Relaxed structures: P6222 NbSi2(0001) on Fm-3m TaN(100)

6 cells of NbSi2(0001) on 12 of TaN(100), with [11-20] along [011]; the film is strained by +2.0% and −4.8% in the plane and +0.8% along its normal. The learned potential PET-MAD placed the film on the substrate, for up to three pairs of terminations. DFT then relaxed up to 6 Å on each side of the interface, with the rest of the substrate held and the rest of the film rigid, and the same atoms of each slab alone.

The interface (72 N, 36 Nb, 72 Si and 72 Ta atoms), relaxed in r2SCAN+rVV10:
252
Lattice="-9.3095 0 0 -3.1032 -12.4126 0 0 0 38.4" pbc="T T F"
N -9.587 -9.41 6.768
N -6.484 -9.41 6.768
N -3.381 -9.41 6.768
N -9.587 -6.307 6.768
N -6.484 -6.307 6.768
N -3.381 -6.307 6.768
N -9.587 -3.204 6.768
N -6.484 -3.204 6.768
N -3.381 -3.204 6.768
N -6.484 -0.101 6.768
N -3.381 -0.101 6.768
N -0.277 -0.101 6.768
Ta -11.14 -10.965 7.129
Ta -8.037 -10.965 7.129
Ta -4.934 -10.965 7.129
Ta -11.14 -7.862 7.129
Ta -8.037 -7.862 7.129
Ta -4.934 -7.862 7.129
Ta -8.037 -4.759 7.129
Ta -4.934 -4.759 7.129
Ta -1.831 -4.759 7.129
Ta -8.037 -1.655 7.129
Ta -4.934 -1.655 7.129
Ta -1.831 -1.655 7.129
Ta -9.547 -9.388 9.054
Ta -6.444 -9.388 9.054
Ta -3.341 -9.388 9.054
Ta -9.547 -6.285 9.054
Ta -6.444 -6.285 9.054
Ta -3.341 -6.285 9.054
Ta -9.547 -3.182 9.054
Ta -6.444 -3.182 9.054
Ta -3.341 -3.182 9.054
Ta -6.444 -0.079 9.054
Ta -3.341 -0.079 9.054
Ta -0.238 -0.079 9.054
N -11.098 -10.936 9.306
N -7.995 -10.936 9.306
N -4.892 -10.936 9.306
N -11.098 -7.833 9.306
N -7.995 -7.833 9.306
N -4.892 -7.833 9.306
N -7.995 -4.73 9.306
N -4.892 -4.73 9.306
N -1.789 -4.73 9.306
N -7.995 -1.627 9.306
N -4.892 -1.627 9.306
N -1.789 -1.627 9.306
N -9.61 -9.402 11.309
N -6.507 -9.402 11.309
N -3.404 -9.402 11.309
N -9.61 -6.299 11.309
N -6.507 -6.299 11.309
N -3.404 -6.299 11.309
N -9.61 -3.196 11.309
N -6.507 -3.196 11.309
N -3.404 -3.196 11.309
N -6.507 -0.093 11.309
N -3.404 -0.093 11.309
N -0.301 -0.093 11.309
Ta -11.154 -10.951 11.52
Ta -8.05 -10.951 11.52
Ta -4.947 -10.951 11.52
Ta -11.154 -7.848 11.52
Ta -8.05 -7.848 11.52
Ta -4.947 -7.848 11.52
Ta -8.05 -4.744 11.52
Ta -4.947 -4.744 11.52
Ta -1.844 -4.744 11.52
Ta -8.05 -1.641 11.52
Ta -4.947 -1.641 11.52
Ta -1.844 -1.641 11.52
Ta -3.394 -12.282 13.518
Ta -9.579 -9.229 13.481
Ta -9.567 -6.416 13.529
Ta -6.7 -3.21 13.491
N -1.82 -1.579 13.549
Ta -3.54 -0.131 13.55
N -10.923 -10.964 13.608
N -5.156 -10.943 13.596
N -7.966 -10.738 13.605
Ta -3.333 -9.487 13.627
Ta -6.448 -9.182 13.596
N -4.714 -7.791 13.573
Ta -6.441 -6.333 13.584
Ta -3.33 -6.121 13.57
N -1.591 -4.716 13.578
Ta -3.343 -3.339 13.646
Ta -9.435 -3.122 13.648
N -4.964 -1.894 13.582
N -8.009 -1.374 13.595
Ta -6.257 -0.067 13.579
N -11.239 -7.809 13.827
N -8.086 -4.883 13.799
N -5.053 -4.684 13.805
N -8.02 -7.792 13.905
Ta -8.027 -11.008 15.701
Ta -11.27 -10.876 15.7
Ta -4.845 -10.877 15.696
N -9.585 -9.476 15.708
Ta -5.011 -7.781 15.693
Ta -1.922 -4.732 15.697
N -6.445 -3.08 15.704
Ta -8.095 -1.763 15.687
Ta -1.883 -1.632 15.671
Ta -4.853 -1.539 15.662
N -0.277 -0.098 15.727
N -6.529 -0.073 15.766
N -3.322 -0.004 15.783
N -6.538 -9.346 15.882
N -3.392 -9.256 15.941
N -3.414 -6.273 15.925
N -9.624 -6.243 15.887
N -9.653 -3.236 15.933
N -3.461 -3.203 15.922
N -6.544 -6.296 15.951
Ta -5.081 -4.669 16.041
Ta -11.044 -7.892 16.078
Ta -7.987 -4.677 16.063
Ta -8.182 -7.854 16.153
N -4.937 -11.071 17.774
N -11.138 -10.961 17.771
N -8.051 -10.955 17.797
N -4.912 -7.904 17.804
N -1.929 -4.623 17.813
N -8.125 -1.592 17.795
N -4.998 -1.594 17.751
N -1.899 -1.481 17.767
Ta -9.52 -9.328 18.018
Ta -6.635 -3.222 17.982
Ta -6.551 -0.105 18.06
Ta -6.39 -9.498 18.213
Ta -3.443 -9.539 18.193
N -11.2 -7.885 18.229
N -8.184 -4.769 18.235
N -4.953 -4.653 18.209
Ta -9.741 -3.027 18.239
Ta -3.393 -3.014 18.207
N -7.946 -7.764 18.294
Ta -3.405 -6.262 18.353
Ta -3.47 -0.054 18.388
Ta -0.294 -0.078 18.381
Ta -6.285 -6.408 18.532
Ta -9.842 -6.132 18.532
Nb -2.263 -8.272 20.433
Nb -4.549 -4.267 20.434
Si -11.872 -11.072 20.527
Si -4.207 -1.483 20.526
Si -7.159 -11.04 20.57
Si -4.796 -9.663 20.55
Nb -7.134 -8.315 20.597
Si -4.636 -7.003 20.564
Si -2.175 -5.533 20.568
Nb -8.979 -4.21 20.607
Si -2.006 -2.878 20.553
Si -6.67 -2.671 20.631
Si -8.906 -1.469 20.578
Si -9.435 -9.849 20.654
Nb -6.467 -0.05 20.765
Si -9.233 -6.85 20.86
Si -6.883 -5.679 20.861
Nb -1.837 -0.06 20.85
Si -7.154 -9.751 22.813
Si -2.485 -9.733 22.774
Nb -4.673 -8.305 22.788
Si -2.238 -6.939 22.755
Si -4.558 -5.595 22.761
Nb -2.119 -4.231 22.791
Si -8.943 -2.776 22.809
Si -4.303 -2.803 22.774
Nb -8.852 -0.052 22.827
Nb -4.131 -0.068 22.821
Si -9.448 -11.053 22.862
Si -4.785 -10.98 22.856
Nb -9.364 -8.357 22.862
Si -6.902 -6.994 22.878
Si -9.195 -5.535 22.879
Nb -6.737 -4.172 22.86
Si -1.99 -1.554 22.855
Si -6.65 -1.48 22.857
Si -3.59 -9.075 25.049
Nb -3.394 -6.266 25.029
Si -3.197 -3.457 25.049
Si -8.361 -11.738 25.06
Si -3.715 -11.722 25.061
Nb -10.639 -10.39 25.056
Nb -5.986 -10.393 25.063
Si -8.255 -9.092 25.076
Si -10.437 -7.568 25.069
Si -5.763 -7.586 25.067
Nb -8.048 -6.266 25.063
Si -5.661 -4.962 25.068
Si -10.334 -4.947 25.067
Si -7.842 -3.439 25.074
Nb -5.455 -2.139 25.054
Nb -0.8 -2.138 25.064
Si -7.732 -0.795 25.063
Si -3.07 -0.809 25.06
Si -11.887 -11.052 27.248
Si -7.232 -11.052 27.248
Si -9.381 -9.755 27.249
Si -4.726 -9.755 27.249
Nb -7.014 -8.335 27.246
Nb -2.359 -8.335 27.246
Si -9.301 -6.914 27.248
Si -4.646 -6.914 27.248
Si -6.795 -5.618 27.249
Si -2.14 -5.618 27.249
Nb -9.082 -4.198 27.246
Nb -4.428 -4.198 27.246
Si -6.715 -2.777 27.248
Si -2.061 -2.777 27.248
Si -8.863 -1.48 27.249
Si -4.209 -1.48 27.249
Nb -6.497 -0.06 27.246
Nb -1.842 -0.06 27.246
Nb -9.34 -8.334 29.399
Nb -4.685 -8.334 29.399
Nb -6.754 -4.196 29.399
Nb -2.099 -4.196 29.399
Nb -8.822 -0.058 29.399
Nb -4.168 -0.058 29.399
Si -9.466 -11.04 29.457
Si -4.811 -11.04 29.457
Si -7.141 -9.764 29.456
Si -2.487 -9.764 29.456
Si -6.88 -6.903 29.457
Si -2.225 -6.903 29.457
Si -9.21 -5.626 29.456
Si -4.556 -5.626 29.456
Si -8.949 -2.765 29.457
Si -4.294 -2.765 29.457
Si -6.624 -1.489 29.456
Si -1.97 -1.489 29.456
Nb -10.627 -10.401 31.629
Nb -5.972 -10.401 31.629
Nb -8.041 -6.263 31.629
Nb -3.386 -6.263 31.629
Nb -5.455 -2.126 31.629
Nb -0.801 -2.126 31.629
Si -8.355 -11.797 31.672
Si -3.7 -11.797 31.672
Si -8.244 -8.998 31.661
Si -3.589 -8.998 31.661
Si -10.424 -7.659 31.672
Si -5.769 -7.659 31.672
Si -10.312 -4.861 31.661
Si -5.658 -4.861 31.661
Si -7.838 -3.522 31.672
Si -3.183 -3.522 31.672
Si -7.726 -0.723 31.661
Si -3.072 -0.723 31.661

The slab of Fm-3m TaN(100) alone (72 N and 72 Ta atoms), relaxed in r2SCAN+rVV10:
144
Lattice="-9.3095 0 0 -3.1032 -12.4126 0 0 0 25.6" pbc="T T F"
N -9.587 -9.41 7.03
N -6.484 -9.41 7.03
N -3.381 -9.41 7.03
N -9.587 -6.307 7.03
N -6.484 -6.307 7.03
N -3.381 -6.307 7.03
N -9.587 -3.204 7.03
N -6.484 -3.204 7.03
N -3.381 -3.204 7.03
N -6.484 -0.101 7.03
N -3.381 -0.101 7.03
N -0.277 -0.101 7.03
Ta -11.14 -10.965 7.391
Ta -8.037 -10.965 7.391
Ta -4.934 -10.965 7.391
Ta -11.14 -7.862 7.391
Ta -8.037 -7.862 7.391
Ta -4.934 -7.862 7.391
Ta -8.037 -4.759 7.391
Ta -4.934 -4.759 7.391
Ta -1.831 -4.759 7.391
Ta -8.037 -1.655 7.391
Ta -4.934 -1.655 7.391
Ta -1.831 -1.655 7.391
Ta -9.547 -9.388 9.316
Ta -6.444 -9.388 9.316
Ta -3.341 -9.388 9.316
Ta -9.547 -6.285 9.316
Ta -6.444 -6.285 9.316
Ta -3.341 -6.285 9.316
Ta -9.547 -3.182 9.316
Ta -6.444 -3.182 9.316
Ta -3.341 -3.182 9.316
Ta -6.444 -0.079 9.316
Ta -3.341 -0.079 9.316
Ta -0.238 -0.079 9.316
N -11.098 -10.936 9.567
N -7.995 -10.936 9.567
N -4.892 -10.936 9.567
N -11.098 -7.833 9.567
N -7.995 -7.833 9.567
N -4.892 -7.833 9.567
N -7.995 -4.73 9.567
N -4.892 -4.73 9.567
N -1.789 -4.73 9.567
N -7.995 -1.627 9.567
N -4.892 -1.627 9.567
N -1.789 -1.627 9.567
N -9.61 -9.402 11.571
N -6.507 -9.402 11.571
N -3.404 -9.402 11.571
N -9.61 -6.299 11.571
N -6.507 -6.299 11.571
N -3.404 -6.299 11.571
N -9.61 -3.196 11.571
N -6.507 -3.196 11.571
N -3.404 -3.196 11.571
N -6.507 -0.093 11.571
N -3.404 -0.093 11.571
N -0.301 -0.093 11.571
Ta -11.154 -10.951 11.782
Ta -8.05 -10.951 11.782
Ta -4.947 -10.951 11.782
Ta -11.154 -7.848 11.782
Ta -8.05 -7.848 11.782
Ta -4.947 -7.848 11.782
Ta -8.05 -4.744 11.782
Ta -4.947 -4.744 11.782
Ta -1.844 -4.744 11.782
Ta -8.05 -1.641 11.782
Ta -4.947 -1.641 11.782
Ta -1.844 -1.641 11.782
Ta -12.367 -12.365 13.743
Ta -9.257 -12.371 13.743
Ta -6.153 -12.373 13.743
Ta -9.258 -9.268 13.743
Ta -6.16 -9.263 13.743
Ta -3.05 -9.271 13.743
Ta -9.262 -6.159 13.743
Ta -6.152 -6.168 13.742
Ta -3.054 -6.162 13.742
Ta -9.256 -3.064 13.742
Ta -6.159 -3.055 13.743
Ta -3.054 -3.057 13.743
N -7.721 -7.713 14.049
N -4.618 -4.608 14.05
N -10.819 -10.823 14.055
N -7.718 -10.82 14.053
N -4.618 -10.816 14.052
N -10.823 -7.714 14.05
N -4.611 -7.721 14.052
N -7.715 -4.617 14.052
N -1.514 -4.61 14.05
N -7.722 -1.505 14.051
N -4.615 -1.51 14.054
N -1.51 -1.512 14.052
N -3.153 -12.409 16.027
N -9.357 -9.31 16.026
N -6.256 -9.305 16.026
N -3.145 -9.315 16.026
N -9.359 -6.204 16.024
N -6.248 -6.215 16.023
N -3.153 -6.205 16.023
N -9.351 -3.112 16.026
N -6.257 -3.101 16.025
N -3.15 -3.105 16.027
N -6.25 -0.004 16.029
N -3.146 -0.005 16.029
Ta -10.902 -10.864 16.255
Ta -7.8 -10.862 16.253
Ta -4.704 -10.86 16.253
Ta -10.906 -7.758 16.251
Ta -7.807 -7.757 16.251
Ta -4.696 -7.761 16.252
Ta -7.797 -4.661 16.252
Ta -4.702 -4.657 16.251
Ta -1.599 -4.655 16.251
Ta -7.807 -1.553 16.253
Ta -4.698 -1.554 16.254
Ta -1.59 -1.557 16.253
Ta -12.367 -12.38 18.178
Ta -9.263 -12.381 18.179
Ta -6.162 -12.381 18.177
Ta -9.264 -9.281 18.176
Ta -6.159 -9.283 18.177
Ta -3.057 -9.282 18.177
Ta -9.264 -6.176 18.175
Ta -6.162 -6.174 18.175
Ta -3.056 -6.176 18.174
Ta -9.266 -3.07 18.176
Ta -6.16 -3.069 18.176
Ta -3.059 -3.071 18.177
N -10.82 -10.831 18.578
N -7.719 -10.831 18.576
N -4.614 -10.834 18.577
N -10.822 -7.729 18.571
N -7.716 -7.73 18.569
N -4.615 -7.728 18.571
N -7.719 -4.622 18.571
N -4.615 -4.625 18.571
N -1.511 -4.624 18.571
N -7.718 -1.522 18.575
N -4.614 -1.519 18.577
N -1.513 -1.52 18.574

The strained slab of P6222 NbSi2(0001) alone (36 Nb and 72 Si atoms), relaxed in r2SCAN+rVV10:
108
Lattice="-9.3095 0 0 -3.1032 -12.4126 0 0 0 25.6" pbc="T T F"
Si -11.867 -11.018 7.24
Si -7.226 -11.04 7.235
Si -9.397 -9.744 7.237
Si -4.743 -9.746 7.24
Si -9.286 -6.889 7.237
Si -4.629 -6.886 7.24
Si -6.822 -5.619 7.242
Si -2.154 -5.597 7.237
Si -2.053 -2.76 7.235
Si -6.7 -2.744 7.24
Si -8.884 -1.475 7.242
Si -4.22 -1.458 7.236
Nb -7.015 -8.323 7.367
Nb -2.359 -8.312 7.367
Nb -9.081 -4.178 7.368
Nb -4.436 -4.178 7.366
Nb -6.503 -0.043 7.367
Nb -1.838 -0.041 7.366
Si -9.463 -11.027 9.463
Si -4.808 -11.027 9.463
Si -7.157 -9.746 9.463
Si -2.502 -9.742 9.463
Nb -9.344 -8.316 9.474
Nb -4.689 -8.316 9.474
Si -6.877 -6.892 9.463
Si -2.222 -6.888 9.463
Si -9.226 -5.606 9.464
Si -4.571 -5.605 9.462
Nb -6.759 -4.18 9.474
Nb -2.104 -4.179 9.475
Si -8.946 -2.751 9.464
Si -4.292 -2.752 9.462
Si -6.64 -1.469 9.464
Si -1.985 -1.468 9.462
Nb -8.827 -0.041 9.475
Nb -4.173 -0.042 9.476
Si -8.375 -11.709 11.704
Si -3.72 -11.708 11.704
Nb -10.638 -10.385 11.699
Nb -5.983 -10.386 11.699
Si -8.246 -9.063 11.703
Si -3.591 -9.062 11.704
Si -10.444 -7.571 11.703
Si -5.789 -7.571 11.704
Nb -8.052 -6.248 11.699
Nb -3.397 -6.248 11.699
Si -10.315 -4.925 11.704
Si -5.66 -4.925 11.703
Si -7.858 -3.434 11.704
Si -3.203 -3.433 11.704
Nb -5.466 -2.11 11.699
Nb -0.811 -2.11 11.699
Si -7.729 -0.787 11.704
Si -3.074 -0.788 11.704
Si -11.891 -11.034 13.893
Si -7.237 -11.034 13.893
Si -9.385 -9.737 13.894
Si -4.73 -9.737 13.894
Nb -7.018 -8.317 13.891
Nb -2.363 -8.317 13.891
Si -9.305 -6.896 13.893
Si -4.651 -6.896 13.893
Si -6.799 -5.6 13.894
Si -2.144 -5.6 13.894
Nb -9.087 -4.18 13.891
Nb -4.432 -4.18 13.891
Si -6.719 -2.759 13.893
Si -2.065 -2.759 13.893
Si -8.867 -1.462 13.894
Si -4.213 -1.462 13.894
Nb -6.501 -0.042 13.891
Nb -1.846 -0.042 13.891
Nb -9.344 -8.316 16.043
Nb -4.689 -8.316 16.043
Nb -6.758 -4.178 16.043
Nb -2.103 -4.178 16.043
Nb -8.827 -0.041 16.043
Nb -4.172 -0.041 16.043
Si -9.47 -11.022 16.101
Si -4.816 -11.022 16.101
Si -7.146 -9.746 16.1
Si -2.491 -9.746 16.1
Si -6.884 -6.885 16.101
Si -2.23 -6.885 16.101
Si -9.214 -5.608 16.1
Si -4.56 -5.608 16.1
Si -8.953 -2.747 16.101
Si -4.298 -2.747 16.101
Si -6.628 -1.471 16.1
Si -1.974 -1.471 16.1
Si -8.359 -11.779 18.316
Si -3.704 -11.779 18.316
Nb -10.631 -10.383 18.274
Nb -5.976 -10.383 18.274
Si -8.248 -8.98 18.305
Si -3.593 -8.98 18.305
Si -10.428 -7.641 18.316
Si -5.773 -7.641 18.316
Nb -8.045 -6.245 18.274
Nb -3.39 -6.245 18.274
Si -10.316 -4.843 18.305
Si -5.662 -4.843 18.305
Si -7.842 -3.504 18.316
Si -3.187 -3.504 18.316
Nb -5.459 -2.108 18.274
Nb -0.805 -2.108 18.274
Si -7.731 -0.705 18.305
Si -3.076 -0.705 18.305
